Relaxed structures: Fm-3m KF(100) on I4/mmm Rb2HgO2(001)

5 cells of KF(100) on 4 of Rb2HgO2(001), with [031] along [010]; the film is strained by −2.0% and −2.0% in the plane and +0.9% along its normal. The learned potential PET-MAD placed the film on the substrate, for up to three pairs of terminations. DFT then relaxed up to 6 Å on each side of the interface, with the rest of the substrate held and the rest of the film rigid, and the same atoms of each slab alone.

The interface (35 F, 12 Hg, 35 K, 24 O and 24 Rb atoms), relaxed in r2SCAN+rVV10:
130
Lattice="8.1744 0 0 0 8.1744 0 0 0 51.2" pbc="T T F"
Rb 2.05 2.052 6.616
Rb 6.137 2.052 6.616
Rb 2.05 6.139 6.616
Rb 6.137 6.139 6.616
O 0.009 0.011 7.116
O 4.096 0.011 7.116
O 0.009 4.098 7.116
O 4.096 4.098 7.116
Hg 0.004 0.006 9.086
Hg 4.091 0.006 9.086
Hg 0.004 4.093 9.086
Hg 4.091 4.093 9.086
O 0 0 11.055
O 4.087 0 11.055
O 0 4.087 11.055
O 4.087 4.087 11.055
Rb 2.044 2.044 11.457
Rb 6.131 2.044 11.457
Rb 2.044 6.131 11.457
Rb 6.131 6.131 11.457
Rb 0 0 13.816
Rb 4.087 0 13.816
Rb 0 4.087 13.816
Rb 4.087 4.087 13.816
O 2.044 2.044 14.218
O 6.131 2.044 14.218
O 2.044 6.131 14.218
O 6.131 6.131 14.218
Hg 2.044 2.044 16.202
Hg 6.131 2.044 16.202
Hg 2.044 6.131 16.202
Hg 6.131 6.131 16.202
O 2.044 2.044 18.186
O 6.131 2.044 18.186
O 2.044 6.131 18.186
O 6.131 6.131 18.186
Rb 0 0 18.588
Rb 4.087 0 18.588
Rb 0 4.087 18.588
Rb 4.087 4.087 18.588
Rb 2.044 2.044 20.947
Rb 6.131 2.044 20.947
Rb 2.044 6.131 20.947
Rb 6.131 6.131 20.947
O 4.087 4.087 21.325
O 0 0 21.43
O 4.087 0 21.359
O 0 4.087 21.359
Hg 4.088 -0.001 23.325
Hg 0 4.086 23.325
Hg 4.087 4.087 23.293
Hg 0 0 23.394
O 4.087 4.086 25.256
O 8.173 4.085 25.294
O 4.087 8.173 25.294
O 0 -0.001 25.371
Rb 6.037 1.953 25.681
Rb 1.954 2.136 25.682
Rb 6.221 6.036 25.681
Rb 2.136 6.219 25.681
K 0.004 0.003 28.114
F 5.786 0.893 28.511
F 0.893 2.397 28.512
F 7.291 5.785 28.511
F 2.397 7.291 28.512
K 3.352 1.589 28.595
K 6.596 3.352 28.593
K 1.589 4.83 28.597
K 4.831 6.595 28.595
F 4.093 4.092 28.708
F 0.005 0.004 31.206
K 5.77 0.834 31.181
F 3.3 1.612 31.204
K 0.834 2.413 31.182
F 6.571 3.299 31.203
F 1.613 4.883 31.205
K 7.349 5.769 31.181
F 4.884 6.57 31.204
K 2.414 7.349 31.182
K 4.093 4.091 31.255
K 0.005 0.004 33.862
F 5.727 0.821 33.862
K 3.275 1.639 33.862
F 0.823 2.456 33.862
K 6.545 3.274 33.862
F 4.092 4.091 33.862
K 1.64 4.909 33.862
F 7.362 5.726 33.862
K 4.91 6.543 33.862
F 2.457 7.361 33.862
F 0.005 0.004 36.525
K 5.727 0.821 36.525
F 3.275 1.639 36.525
K 0.823 2.456 36.525
F 6.545 3.274 36.525
K 4.092 4.091 36.525
F 1.64 4.909 36.525
K 7.362 5.726 36.525
F 4.91 6.543 36.525
K 2.457 7.361 36.525
K 0.005 0.004 39.189
F 5.727 0.821 39.189
K 3.275 1.639 39.189
F 0.823 2.456 39.189
K 6.545 3.274 39.189
F 4.092 4.091 39.189
K 1.64 4.909 39.189
F 7.362 5.726 39.189
K 4.91 6.543 39.189
F 2.457 7.361 39.189
F 0.01 0.01 41.863
K 5.736 0.829 41.853
F 3.279 1.645 41.863
K 0.831 2.464 41.853
F 6.549 3.28 41.863
K 4.101 4.098 41.853
F 1.645 4.915 41.863
K 7.371 5.733 41.853
F 4.914 6.55 41.863
K 2.466 7.368 41.853
K 0.005 0.004 44.521
F 5.726 0.822 44.498
K 3.275 1.639 44.521
F 0.821 2.457 44.498
K 6.545 3.274 44.521
F 4.091 4.091 44.498
K 1.64 4.909 44.521
F 7.361 5.726 44.498
K 4.91 6.544 44.521
F 2.456 7.361 44.498

The strained slab of Fm-3m KF(100) alone (35 F and 35 K atoms), relaxed in r2SCAN+rVV10:
70
Lattice="8.1744 0 0 0 8.1744 0 0 0 30.24" pbc="T T F"
K 0.013 0 7.126
F 5.734 0.818 7.142
K 3.282 1.635 7.126
F 0.829 2.453 7.142
K 6.552 3.27 7.126
F 4.099 4.088 7.142
K 1.647 4.905 7.126
F 7.369 5.722 7.142
K 4.917 6.54 7.126
F 2.464 7.357 7.142
F 0.012 0.001 9.788
K 5.735 0.818 9.794
F 3.281 1.635 9.788
K 0.83 2.453 9.794
F 6.551 3.27 9.788
K 4.1 4.087 9.794
F 1.647 4.905 9.788
K 7.369 5.722 9.794
F 4.916 6.54 9.788
K 2.465 7.357 9.794
K 0.013 0 12.456
F 5.735 0.817 12.456
K 3.282 1.635 12.456
F 0.83 2.452 12.456
K 6.552 3.27 12.456
F 4.1 4.087 12.456
K 1.648 4.905 12.456
F 7.37 5.722 12.456
K 4.917 6.539 12.456
F 2.465 7.357 12.456
F 0.013 0 15.119
K 5.735 0.817 15.119
F 3.282 1.635 15.119
K 0.83 2.452 15.119
F 6.552 3.27 15.119
K 4.1 4.087 15.119
F 1.648 4.905 15.119
K 7.37 5.722 15.119
F 4.917 6.539 15.119
K 2.465 7.357 15.119
K 0.013 0 17.782
F 5.735 0.817 17.782
K 3.282 1.635 17.782
F 0.83 2.452 17.782
K 6.552 3.27 17.782
F 4.1 4.087 17.782
K 1.648 4.905 17.782
F 7.37 5.722 17.782
K 4.917 6.539 17.782
F 2.465 7.357 17.782
K 5.743 0.825 20.447
K 0.839 2.46 20.447
K 4.109 4.095 20.447
K 7.378 5.729 20.447
K 2.474 7.364 20.447
F 0.017 0.006 20.457
F 3.287 1.641 20.457
F 6.557 3.276 20.457
F 1.652 4.911 20.457
F 4.922 6.546 20.457
K 0.013 0.001 23.114
F 5.733 0.818 23.092
K 3.282 1.635 23.114
F 0.829 2.453 23.092
K 6.552 3.27 23.114
F 4.098 4.088 23.092
K 1.648 4.905 23.114
F 7.368 5.722 23.092
K 4.917 6.54 23.114
F 2.464 7.357 23.092
